Relaxed structures: NiAl(110) on W2C(111) (ζ-Fe2N structure)

The metal film is strained to fit the substrate, and the learned potential PET-MAD placed it. DFT then relaxed the substrate's upper half and the film's two nearest planes, with the rest of the film rigid.

The substrate's slab alone (24 C and 48 W atoms), relaxed in r2SCAN+rVV10:
72
Lattice="7.0126 0 0 0.6849 13.9934 0 0 0 27.1886" pbc="T T F"
C 0.563 4.571 5.5
C 4.412 11.567 5.5
C 2.204 1.266 5.622
W 0.336 6.705 5.623
C 6.052 8.263 5.622
W 4.184 13.702 5.623
W 2.642 4.711 5.773
W 6.491 11.707 5.773
W 5.583 4.457 6.158
W 2.419 11.454 6.158
C 5.733 2.38 6.342
C 4.114 6.001 6.308
C 2.569 9.376 6.342
C 0.95 12.998 6.308
W 0.819 2.601 6.373
W 4.668 9.598 6.373
W 3.662 2.369 6.717
W 0.498 9.366 6.717
W 5.795 0.372 6.924
W 2.631 7.369 6.924
W 1.677 0.063 7.44
W 5.526 7.06 7.44
W 0.806 5.139 7.73
W 4.655 12.136 7.73
W 3.631 4.931 8.267
W 7.48 11.927 8.267
W 5.86 3.022 8.517
W 2.696 10.019 8.517
C 3.779 2.855 8.732
C 2.195 6.405 8.719
C 0.615 9.852 8.732
C 6.044 13.402 8.719
W 1.697 2.727 8.983
W 5.546 9.723 8.983
W 3.946 0.824 9.302
W 0.782 7.821 9.302
C 1.859 0.703 9.532
C 0.277 4.201 9.532
C 5.708 7.7 9.532
C 4.126 11.198 9.532
W 6.782 0.566 9.737
W 3.618 7.562 9.737
W 5.833 5.631 10.057
W 2.669 12.628 10.057
W 1.764 5.296 10.5
W 5.612 12.293 10.5
W 3.97 3.547 10.735
W 0.806 10.544 10.735
W 6.747 3.203 11.275
W 3.583 10.199 11.275
W 2.014 1.277 11.578
W 5.862 8.273 11.578
C 6.928 1.091 11.739
C 3.764 8.088 11.739
W 4.802 0.984 11.977
W 1.638 7.981 11.977
W 3.93 6.007 12.226
W 0.766 13.004 12.226
W 6.725 5.756 12.555
C 1.824 6.026 12.636
W 3.561 12.752 12.555
C 5.672 13.023 12.636
C 3.408 2.401 12.687
C 7.256 9.398 12.687
W 1.976 3.947 12.848
W 5.824 10.944 12.848
W 4.883 3.69 13.256
W 1.72 10.687 13.256
C 6.98 3.896 13.54
C 3.816 10.892 13.54
W 7.095 1.893 13.556
W 3.931 8.89 13.556

The strained film alone (36 Al and 36 Ni atoms), relaxed in r2SCAN+rVV10:
72
Lattice="7.0126 0 0 0.6849 13.9934 0 0 0 27.1886" pbc="T T F"
Al 3.882 1.426 15.617
Al 6.295 2.981 15.617
Al 1.696 4.535 15.617
Al 4.11 6.09 15.617
Al 6.524 7.645 15.617
Al 1.925 9.2 15.617
Al 4.338 10.755 15.617
Al 6.752 12.31 15.617
Al 2.153 13.864 15.617
Ni 6.181 0.648 15.899
Ni 1.582 2.203 15.899
Ni 3.996 3.758 15.899
Ni 6.409 5.313 15.899
Ni 1.81 6.867 15.899
Ni 4.224 8.422 15.899
Ni 6.638 9.977 15.899
Ni 2.039 11.532 15.899
Ni 4.452 13.087 15.899
Ni 2.675 0.647 17.827
Al 0.375 1.425 17.794
Ni 5.088 2.202 17.827
Al 2.789 2.979 17.794
Ni 0.49 3.757 17.827
Al 5.203 4.534 17.794
Ni 2.903 5.312 17.827
Al 0.604 6.089 17.794
Ni 5.317 6.866 17.827
Al 3.017 7.644 17.794
Ni 0.718 8.421 17.827
Al 5.431 9.199 17.794
Ni 3.131 9.976 17.827
Al 0.832 10.754 17.794
Ni 5.545 11.531 17.827
Al 3.246 12.308 17.794
Ni 0.946 13.086 17.827
Al 5.659 13.863 17.794
Ni 6.181 0.646 19.83
Al 3.882 1.424 19.83
Ni 1.582 2.201 19.83
Al 6.296 2.979 19.83
Ni 3.996 3.756 19.83
Al 1.697 4.533 19.83
Ni 6.41 5.311 19.83
Al 4.11 6.088 19.83
Ni 1.811 6.866 19.83
Al 6.524 7.643 19.83
Ni 4.224 8.42 19.83
Al 1.925 9.198 19.83
Ni 6.638 9.975 19.83
Al 4.338 10.753 19.83
Ni 2.039 11.53 19.83
Al 6.752 12.307 19.83
Ni 4.453 13.085 19.83
Al 2.153 13.862 19.83
Ni 2.675 0.646 21.851
Al 0.376 1.424 21.851
Ni 5.089 2.201 21.851
Al 2.789 2.979 21.851
Ni 0.49 3.756 21.851
Al 5.203 4.533 21.851
Ni 2.903 5.311 21.851
Al 0.604 6.088 21.851
Ni 5.317 6.866 21.851
Al 3.018 7.643 21.851
Ni 0.718 8.42 21.851
Al 5.431 9.198 21.851
Ni 3.132 9.975 21.851
Al 0.832 10.753 21.851
Ni 5.545 11.53 21.851
Al 3.246 12.307 21.851
Ni 0.946 13.085 21.851
Al 5.659 13.862 21.851
